Relaxed structures: Pnnm FeAs2(101) on Amm2 BaTiO3(100)

1 cell of FeAs2(101) on 2 of BaTiO3(100), with [010] along [010]; the film is strained by −4.8% and −4.8% in the plane and +1.2% along its normal. The learned potential PET-MAD placed the film on the substrate, for up to three pairs of terminations. DFT then relaxed up to 6 Å on each side of the interface, with the rest of the substrate held and the rest of the film rigid, and the same atoms of each slab alone.

The interface (36 As, 10 Ba, 18 Fe, 30 O and 10 Ti atoms), relaxed in r2SCAN+rVV10:
104
Lattice="-4.0028 4.0134 0 -4.024 -4.0134 0 0 0 56" pbc="T T F"
O -5.97 -1.949 7.566
O -1.956 -1.949 7.566
Ba -8.022 -0.003 7.613
Ba -4.009 -0.003 7.613
O -3.953 -1.967 9.472
O -5.979 0.068 9.472
O -1.966 0.068 9.472
Ti -6.043 1.973 9.458
O -3.942 2.046 9.472
Ti -2.029 1.973 9.458
O -5.971 -1.951 11.501
O -1.958 -1.951 11.501
Ba -8.021 0.003 11.509
Ba -4.007 0.003 11.509
O -3.937 -1.958 13.471
Ti -2.053 -2.048 13.471
O -5.971 0.081 13.471
O -1.958 0.081 13.471
Ti -2.043 1.965 13.471
O -3.927 2.055 13.471
Ba -4.019 -4.008 15.457
O -5.97 -1.952 15.457
O -1.957 -1.952 15.457
Ba -4.008 0.005 15.457
O -3.937 -1.958 17.442
Ti -2.053 -2.048 17.442
O -5.971 0.081 17.442
O -1.958 0.081 17.442
Ti -2.043 1.965 17.442
O -3.927 2.055 17.442
Ba -4.019 -4.008 19.428
O -5.97 -1.952 19.428
O -1.957 -1.952 19.428
Ba -4.008 0.005 19.428
O -3.931 -1.959 21.425
O -5.958 0.085 21.401
O -1.956 0.095 21.428
Ti -6.06 1.96 21.424
Ti -2.044 1.973 21.396
O -3.915 2.069 21.404
O -6.002 -1.924 23.402
Ba -8.009 0.01 23.417
Ba -3.983 0.053 23.381
O -5.948 2.021 23.399
O -3.971 -1.883 25.237
Ti -5.918 -1.901 25.339
O -1.843 -0.02 25.301
Ti -2.104 -1.943 25.391
O -3.987 1.848 25.412
O -6.114 0.022 25.511
As -3.855 1.067 27.138
Fe -1.825 0.14 27.201
Fe -5.84 0.127 27.631
As -4.914 -1.927 27.693
As -3.854 3.281 28.058
As -2.626 -1.768 28.199
As -4.867 0.107 29.816
As -1.985 1.178 29.758
Fe -6.934 -0.799 30.21
Fe -2.898 -0.845 30.384
As -3.814 -2.825 30.776
As -4.898 2.297 30.785
As -5.835 -0.839 32.376
As -2.922 0.263 32.38
Fe -3.836 -1.75 32.854
Fe -3.827 2.263 32.857
As -0.729 0.25 33.332
As -5.846 1.348 33.334
As -3.847 -0.659 34.922
As -2.736 2.252 34.918
Fe -4.761 -2.673 35.397
Fe -4.752 1.341 35.399
As -1.653 -0.673 35.874
As -6.771 0.425 35.876
As -4.772 -1.582 37.464
As -3.661 1.329 37.46
Fe -5.677 0.418 37.941
Fe -1.662 0.418 37.938
As -2.579 -1.595 38.416
As -3.672 3.516 38.418
As -4.586 0.407 40.002
As -1.673 1.509 40.006
Fe -6.602 -0.504 40.483
Fe -2.587 -0.505 40.481
As -3.504 -2.518 40.958
As -4.597 2.594 40.96
As -5.511 -0.516 42.544
As -2.598 0.586 42.548
Fe -3.512 -1.427 43.023
Fe -3.503 2.586 43.025
As -4.429 -3.441 43.5
As -5.522 1.671 43.502
As -6.452 -1.47 45.11
As -3.554 -0.351 45.111
Fe -4.447 -2.348 45.534
Fe -4.427 1.654 45.536
As -1.333 -0.366 46.037
As -6.461 0.75 46.037
As -3.417 1.545 47.846
As -4.555 -1.34 47.853
Fe -1.379 0.635 48.035
Fe -5.457 0.702 48.035
As -2.262 -1.321 48.579
As -7.419 -0.177 48.571

The strained slab of Pnnm FeAs2(101) alone (36 As and 18 Fe atoms), relaxed in r2SCAN+rVV10:
54
Lattice="-4.0028 4.0134 0 -4.024 -4.0134 0 0 0 34.56" pbc="T T F"
As -3.89 1.139 6.43
As -4.962 -1.814 6.466
Fe -5.754 0.192 7.204
Fe -1.891 0.335 7.218
As -2.695 -1.741 7.409
As -3.806 3.399 7.396
As -4.77 0.203 9.169
As -1.871 1.32 9.18
Fe -6.823 -0.705 9.649
Fe -2.786 -0.73 9.649
As -3.685 -2.711 10.119
As -4.782 2.413 10.118
As -5.716 -0.726 11.717
As -2.804 0.377 11.721
Fe -3.718 -1.637 12.195
Fe -3.708 2.377 12.198
As -0.61 0.363 12.672
As -5.727 1.461 12.675
As -3.729 -0.546 14.263
As -2.617 2.365 14.259
Fe -4.643 -2.56 14.737
Fe -4.633 1.454 14.74
As -1.535 -0.56 15.215
As -6.652 0.539 15.217
As -4.654 -1.469 16.805
As -3.542 1.443 16.801
Fe -5.559 0.531 17.282
Fe -1.544 0.531 17.279
As -2.46 -1.482 17.757
As -7.577 -0.384 17.759
As -5.579 -2.391 19.347
As -4.467 0.52 19.343
Fe -6.484 -0.391 19.824
Fe -2.469 -0.392 19.821
As -3.385 -2.405 20.299
As -4.479 2.707 20.301
As -5.392 -0.403 21.885
As -2.48 0.7 21.889
Fe -3.394 -1.314 22.363
Fe -3.385 2.7 22.366
As -4.31 -3.327 22.841
As -5.404 1.784 22.843
As -6.334 -1.357 24.45
As -3.435 -0.238 24.452
Fe -4.329 -2.234 24.874
Fe -4.309 1.767 24.876
As -1.215 -0.253 25.377
As -6.342 0.863 25.378
As -4.437 -1.227 27.194
As -3.299 1.658 27.186
Fe -1.26 0.748 27.376
Fe -5.339 0.815 27.375
As -2.144 -1.208 27.919
As -7.301 -0.064 27.912

The interface (36 As, 10 Ba, 18 Fe, 30 O and 10 Ti atoms), relaxed in r2SCAN+rVV10:
104
Lattice="-4.0028 4.0134 0 -4.024 -4.0134 0 0 0 56" pbc="T T F"
O -3.867 -1.916 7.057
O -5.926 0.146 7.058
O -1.912 0.146 7.058
O -3.857 2.097 7.057
Ti -6.071 1.95 7.178
Ti -2.057 1.95 7.178
Ba -8.018 0.006 8.975
Ba -4.005 0.006 8.975
O -5.963 -1.945 9.057
O -5.952 2.068 9.057
O -3.916 -1.949 11.043
O -5.96 0.1 11.044
O -1.947 0.1 11.044
O -3.906 2.064 11.043
Ti -2.073 -2.066 11.059
Ti -2.062 1.947 11.059
Ba -4.019 -4.008 13.024
O -5.97 -1.952 13.024
O -1.957 -1.952 13.024
Ba -4.008 0.005 13.024
O -3.937 -1.958 15.01
Ti -2.053 -2.048 15.01
O -5.971 0.081 15.01
O -1.958 0.081 15.01
Ti -2.043 1.965 15.01
O -3.927 2.055 15.01
Ba -4.019 -4.008 16.996
O -5.97 -1.952 16.996
O -1.957 -1.952 16.996
Ba -4.008 0.005 16.996
O -3.937 -1.958 18.982
Ti -2.053 -2.048 18.982
O -5.971 0.081 18.982
O -1.958 0.081 18.982
Ti -2.043 1.965 18.982
O -3.927 2.055 18.982
O -5.974 -1.954 20.95
Ba -8.02 0.001 20.949
Ba -4.013 0.008 20.949
O -5.962 2.058 20.949
O -3.957 -1.963 22.955
Ti -2.064 -2.034 22.985
O -5.987 0.07 22.973
O -1.964 0.063 22.954
O -3.937 2.04 22.972
Ti -2.031 1.957 22.984
O -5.952 -1.971 24.889
O -1.976 -1.932 24.885
Ba -4.045 0.024 24.86
Ba -3.981 3.984 24.862
As -2.795 -1.694 27.616
As -1.718 1.25 27.603
Fe -3.746 -3.587 28.224
Fe -3.613 0.306 28.221
As -5.689 -0.489 28.451
As -4.524 2.366 28.455
As -3.761 -2.604 30.218
As -2.63 0.287 30.214
Fe -4.677 -0.616 30.694
Fe -0.644 -0.635 30.695
As -5.551 1.392 31.161
As -2.642 2.499 31.162
As -3.571 -0.632 32.759
As -0.658 0.47 32.763
Fe -5.587 -1.544 33.24
Fe -1.572 -1.544 33.238
As -6.492 0.456 33.715
As -3.582 1.554 33.718
As -4.496 -1.555 35.301
As -1.584 -0.453 35.306
Fe -2.497 -2.466 35.78
Fe -2.488 1.547 35.782
As -7.417 -0.466 36.257
As -4.507 0.632 36.26
As -5.421 -2.478 37.843
As -2.509 -1.375 37.848
Fe -3.422 -3.389 38.322
Fe -3.413 0.625 38.325
As -5.432 -0.291 38.802
As -4.318 2.624 38.799
As -3.434 -2.298 40.39
As -2.322 0.613 40.386
Fe -4.338 -0.298 40.867
Fe -0.324 -0.298 40.864
As -6.357 -1.213 41.344
As -5.243 1.702 41.341
As -4.359 -3.221 42.932
As -3.247 -0.31 42.928
Fe -5.263 -1.221 43.409
Fe -1.249 -1.221 43.406
As -6.168 0.779 43.884
As -3.258 1.877 43.886
As -4.189 -1.264 45.493
As -1.29 -0.145 45.495
Fe -2.184 -2.141 45.917
Fe -2.163 1.86 45.919
As -7.096 -0.16 46.42
As -4.197 0.957 46.42
As -5.178 -2.262 48.229
As -2.292 -1.133 48.236
Fe -7.142 0.842 48.419
Fe -3.194 0.908 48.418
As -5.155 0.029 48.955
As -4.001 2.899 48.962
